Relaxed structures: I4/mmm OsAl2(110) on R-3c Al2O3(01-12)

4 cells of OsAl2(110) on 3 of Al2O3(01-12), with [1-1-1] along [2-1-10]; the film is strained by +2.9% and −4.1% in the plane and +0.7% along its normal. The learned potential PET-MAD placed the film on the substrate, for up to three pairs of terminations. DFT then relaxed up to 6 Å on each side of the interface, with the rest of the substrate held and the rest of the film rigid, and the same atoms of each slab alone.

The interface (140 Al, 90 O and 40 Os atoms), relaxed in r2SCAN+rVV10:
270
Lattice="4.7491 0 0 0 15.3436 0 0 0 51.84" pbc="T T F"
O 3.141 1.017 6.681
O 3.983 3.575 6.683
O 3.141 6.132 6.681
O 3.983 8.689 6.683
O 3.141 11.246 6.681
O 3.983 13.803 6.683
Al 4.614 0.123 7.09
Al 2.51 2.68 7.09
Al 4.614 5.237 7.09
Al 2.51 7.795 7.09
Al 4.614 10.352 7.09
Al 2.51 12.909 7.09
O 0.93 1.597 7.596
O 1.445 4.154 7.596
O 0.93 6.712 7.596
O 1.445 9.268 7.596
O 0.93 11.826 7.596
O 1.445 14.383 7.596
Al 2.357 0.474 8.371
Al 0.019 3.032 8.372
Al 2.357 5.589 8.371
Al 0.019 8.146 8.372
Al 2.357 10.703 8.371
Al 0.019 13.261 8.372
O 3.11 2.291 8.82
O 4.014 4.849 8.821
O 3.11 7.406 8.82
O 4.014 9.964 8.821
O 3.11 12.521 8.82
O 4.014 15.078 8.821
O 1.638 0.562 10.097
O 0.736 3.118 10.098
O 1.638 5.676 10.097
O 0.736 8.232 10.098
O 1.638 10.791 10.097
O 0.736 13.347 10.098
Al 2.376 2.348 10.483
Al 4.748 4.905 10.484
Al 2.376 7.463 10.483
Al 4.748 10.02 10.484
Al 2.376 12.577 10.483
Al 4.748 15.134 10.484
O 3.829 1.233 11.191
O 3.295 3.791 11.191
O 3.829 6.348 11.191
O 3.295 8.905 11.191
O 3.829 11.462 11.191
O 3.295 14.02 11.191
Al 2.375 0.119 11.899
Al 0 2.676 11.899
Al 2.375 5.233 11.899
Al 0 7.79 11.899
Al 2.375 10.348 11.899
Al 0 12.905 11.899
O 1.647 1.909 12.254
O 0.727 4.466 12.254
O 1.647 7.023 12.254
O 0.727 9.58 12.254
O 1.647 12.138 12.254
O 0.727 14.695 12.254
O 3.102 0.206 13.6
O 4.022 2.763 13.6
O 3.102 5.32 13.6
O 4.022 7.878 13.6
O 3.102 10.435 13.6
O 4.022 12.992 13.6
Al 2.375 1.996 13.955
Al 0 4.553 13.955
Al 2.375 7.11 13.955
Al 0 9.668 13.955
Al 2.375 12.225 13.955
Al 0 14.782 13.955
O 0.92 0.881 14.663
O 1.454 3.438 14.663
O 0.92 5.996 14.663
O 1.454 8.553 14.663
O 0.92 11.11 14.663
O 1.454 13.667 14.663
Al 0 2.323 15.371
Al 2.375 4.881 15.371
Al 0 7.438 15.371
Al 2.375 9.995 15.371
Al 0 12.552 15.371
Al 2.375 15.11 15.371
O 3.102 1.556 15.726
O 4.022 4.114 15.726
O 3.102 6.671 15.726
O 4.022 9.228 15.726
O 3.102 11.785 15.726
O 4.022 14.343 15.726
O 0.727 2.411 17.072
O 1.647 4.968 17.072
O 0.727 7.525 17.072
O 1.647 10.082 17.072
O 0.727 12.64 17.072
O 1.647 15.197 17.072
Al 2.375 1.643 17.427
Al 0 4.201 17.427
Al 2.375 6.758 17.427
Al 0 9.315 17.427
Al 2.375 11.873 17.427
Al 0 14.43 17.427
O 3.84 0.526 18.127
O 3.29 3.087 18.123
O 3.819 5.645 18.131
O 3.285 8.198 18.13
O 3.833 10.759 18.125
O 3.304 13.316 18.13
Al 0.017 1.965 18.84
Al 2.365 4.526 18.833
Al 4.731 7.086 18.848
Al 2.358 9.633 18.842
Al 0.009 12.198 18.829
Al 2.393 14.761 18.84
O 1.666 1.19 19.218
O 0.72 3.766 19.198
O 1.62 6.319 19.219
O 0.708 8.863 19.224
O 1.652 11.437 19.202
O 0.756 13.99 19.216
O 4.051 2.049 20.512
O 3.073 4.608 20.522
O 3.972 7.148 20.541
O 3.073 9.722 20.516
O 4.051 12.285 20.516
O 3.152 14.824 20.531
Al 2.46 1.282 20.919
Al 4.704 3.803 20.898
Al 2.319 6.411 20.925
Al 4.668 8.946 20.928
Al 2.421 11.474 20.895
Al 0.057 14.101 20.915
O 1.458 2.706 21.588
O 0.92 10.385 21.612
O 1.028 0.135 21.707
O 0.884 5.248 21.674
O 1.354 7.807 21.713
O 1.494 12.922 21.674
Al 2.357 4.164 22.244
Al 0.013 11.862 22.223
Al 4.638 6.716 22.326
Al 2.489 14.398 22.302
Al 0.156 1.663 22.474
Al 2.233 9.33 22.463
O 3.919 3.345 22.638
O 3.842 8.446 22.649
O 3.224 11.025 22.634
O 3.289 0.763 22.656
O 3.102 5.843 22.674
O 4.026 13.537 22.658
Al 3.446 11.072 24.549
Al 3.46 0.824 24.562
Al 3.628 3.416 24.562
Al 3.763 8.503 24.557
Os 1.158 2.144 24.935
Os 3.643 5.996 24.899
Al 1.285 7.297 24.917
Os 1.243 9.801 24.944
Al 1.176 12.328 24.95
Os 3.548 13.633 24.898
Al 1.087 14.972 24.933
Al 1.273 4.661 24.952
Al 2.372 1.529 27.061
Al 0.027 2.77 27.064
Al 0.006 5.352 27.141
Al 2.463 6.592 27.128
Os 0.029 7.887 27.139
Al 2.391 9.185 27.056
Al 0.023 10.45 27.057
Os 2.392 11.753 27.144
Al 4.704 13.041 27.141
Al 2.409 14.293 27.13
Os 4.737 0.22 27.155
Os 2.415 4.066 27.161
Al 3.584 0.857 29.348
Al 3.606 8.532 29.343
Al 3.56 11.108 29.346
Os 1.204 2.146 29.372
Al 3.575 3.438 29.353
Al 1.248 4.683 29.36
Os 3.593 5.989 29.382
Al 1.186 7.286 29.354
Os 1.208 9.819 29.36
Al 1.231 12.353 29.359
Os 3.569 13.652 29.38
Al 1.165 14.954 29.357
Os 0.018 0.23 31.602
Al 2.365 1.55 31.602
Al 0.051 2.747 31.601
Os 2.392 4.066 31.602
Al 4.739 5.386 31.602
Al 2.426 6.583 31.601
Os 0.018 7.902 31.602
Al 2.365 9.221 31.602
Al 0.051 10.418 31.601
Os 2.392 11.738 31.602
Al 4.739 13.057 31.602
Al 2.426 14.254 31.601
Al 3.613 0.829 33.843
Os 1.205 2.148 33.844
Al 3.552 3.468 33.844
Al 1.238 4.665 33.843
Os 3.58 5.984 33.844
Al 1.177 7.303 33.844
Al 3.613 8.5 33.843
Os 1.205 9.82 33.844
Al 3.552 11.139 33.844
Al 1.238 12.336 33.843
Os 3.58 13.656 33.844
Al 1.177 14.975 33.844
Os 0.018 0.23 36.086
Al 2.365 1.55 36.086
Al 0.051 2.747 36.086
Os 2.392 4.066 36.086
Al 4.739 5.386 36.086
Al 2.426 6.583 36.086
Os 0.018 7.902 36.086
Al 2.365 9.221 36.086
Al 0.051 10.418 36.086
Os 2.392 11.738 36.086
Al 4.739 13.057 36.086
Al 2.426 14.254 36.086
Al 3.613 0.829 38.328
Os 1.205 2.148 38.328
Al 3.552 3.468 38.328
Al 1.238 4.665 38.328
Os 3.58 5.984 38.328
Al 1.177 7.303 38.328
Al 3.613 8.5 38.328
Os 1.205 9.82 38.328
Al 3.552 11.139 38.328
Al 1.238 12.336 38.328
Os 3.58 13.656 38.328
Al 1.177 14.975 38.328
Os 0.018 0.23 40.57
Al 2.365 1.55 40.57
Al 0.051 2.747 40.57
Os 2.392 4.066 40.57
Al 4.739 5.386 40.57
Al 2.426 6.583 40.57
Os 0.018 7.902 40.57
Al 2.365 9.221 40.57
Al 0.051 10.418 40.57
Os 2.392 11.738 40.57
Al 4.739 13.057 40.57
Al 2.426 14.254 40.57
Os 1.206 2.147 42.772
Os 3.58 5.982 42.772
Os 1.206 9.818 42.772
Os 3.58 13.654 42.772
Al 3.612 0.847 42.853
Al 3.551 3.444 42.85
Al 1.237 4.683 42.853
Al 1.177 7.28 42.85
Al 3.612 8.518 42.853
Al 3.551 11.116 42.85
Al 1.237 12.354 42.853
Al 1.177 14.952 42.85
Os 0.023 0.229 44.981
Os 2.397 4.064 44.981
Os 0.023 7.9 44.981
Os 2.397 11.736 44.981
Al 2.367 1.527 45.186
Al 0.048 2.769 45.181
Al 4.742 5.363 45.186
Al 2.422 6.605 45.181
Al 2.367 9.199 45.186
Al 0.048 10.441 45.181
Al 4.742 13.035 45.186
Al 2.422 14.277 45.181

The strained slab of I4/mmm OsAl2(110) alone (80 Al and 40 Os atoms), relaxed in r2SCAN+rVV10:
120
Lattice="4.7491 0 0 0 15.3436 0 0 0 33.6" pbc="T T F"
Al 3.605 0.848 6.643
Al 3.555 3.447 6.642
Al 1.231 4.684 6.643
Al 1.181 7.283 6.642
Al 3.605 8.52 6.643
Al 3.555 11.118 6.642
Al 1.231 12.356 6.642
Al 1.181 14.954 6.642
Os 1.206 2.147 6.815
Os 3.581 5.983 6.815
Os 1.206 9.819 6.815
Os 3.58 13.655 6.815
Al 2.365 1.525 8.944
Al 0.045 2.77 8.944
Al 4.74 5.361 8.944
Al 2.42 6.606 8.944
Al 2.365 9.197 8.944
Al 0.045 10.442 8.944
Al 4.74 13.033 8.944
Al 2.42 14.278 8.944
Os 0.018 0.23 8.993
Os 2.392 4.066 8.993
Os 0.018 7.902 8.993
Os 2.392 11.737 8.993
Al 3.601 0.853 11.196
Os 1.205 2.148 11.209
Al 3.558 3.443 11.197
Al 1.227 4.689 11.196
Os 3.579 5.984 11.209
Al 1.183 7.279 11.197
Al 3.601 8.525 11.196
Os 1.205 9.82 11.209
Al 3.558 11.115 11.197
Al 1.227 12.361 11.196
Os 3.579 13.656 11.209
Al 1.183 14.951 11.197
Os 0.016 0.231 13.442
Al 2.363 1.551 13.442
Al 0.049 2.748 13.441
Os 2.391 4.067 13.442
Al 4.737 5.387 13.442
Al 2.424 6.584 13.441
Os 0.016 7.903 13.442
Al 2.363 9.223 13.442
Al 0.049 10.42 13.441
Os 2.391 11.739 13.442
Al 4.737 13.059 13.442
Al 2.424 14.255 13.441
Al 3.611 0.83 15.684
Os 1.203 2.149 15.684
Al 3.55 3.469 15.684
Al 1.236 4.666 15.684
Os 3.578 5.985 15.684
Al 1.176 7.305 15.684
Al 3.611 8.502 15.684
Os 1.203 9.821 15.684
Al 3.55 11.141 15.684
Al 1.236 12.338 15.684
Os 3.578 13.657 15.684
Al 1.176 14.976 15.684
Os 0.016 0.231 17.926
Al 2.363 1.551 17.926
Al 0.049 2.748 17.926
Os 2.391 4.067 17.926
Al 4.737 5.387 17.926
Al 2.424 6.584 17.926
Os 0.016 7.903 17.926
Al 2.363 9.223 17.926
Al 0.049 10.42 17.926
Os 2.391 11.739 17.926
Al 4.737 13.059 17.926
Al 2.424 14.255 17.926
Al 3.611 0.83 20.168
Os 1.203 2.149 20.168
Al 3.55 3.469 20.168
Al 1.236 4.666 20.168
Os 3.578 5.985 20.168
Al 1.176 7.305 20.168
Al 3.611 8.502 20.168
Os 1.203 9.821 20.168
Al 3.55 11.141 20.168
Al 1.236 12.338 20.168
Os 3.578 13.657 20.168
Al 1.176 14.976 20.168
Os 0.016 0.231 22.41
Al 2.363 1.551 22.41
Al 0.049 2.748 22.41
Os 2.391 4.067 22.41
Al 4.737 5.387 22.41
Al 2.424 6.584 22.41
Os 0.016 7.903 22.41
Al 2.363 9.223 22.41
Al 0.049 10.42 22.41
Os 2.391 11.739 22.41
Al 4.737 13.059 22.41
Al 2.424 14.255 22.41
Os 1.204 2.148 24.612
Os 3.579 5.984 24.612
Os 1.204 9.82 24.612
Os 3.579 13.655 24.612
Al 3.61 0.848 24.693
Al 3.55 3.446 24.691
Al 1.235 4.684 24.693
Al 1.175 7.282 24.691
Al 3.61 8.52 24.693
Al 3.55 11.117 24.691
Al 1.235 12.356 24.693
Al 1.175 14.953 24.691
Os 0.021 0.23 26.821
Os 2.396 4.066 26.821
Os 0.021 7.902 26.821
Os 2.396 11.738 26.821
Al 2.366 1.528 27.026
Al 0.046 2.77 27.021
Al 4.74 5.364 27.026
Al 2.421 6.606 27.021
Al 2.366 9.2 27.026
Al 0.046 10.442 27.021
Al 4.74 13.036 27.026
Al 2.421 14.278 27.021
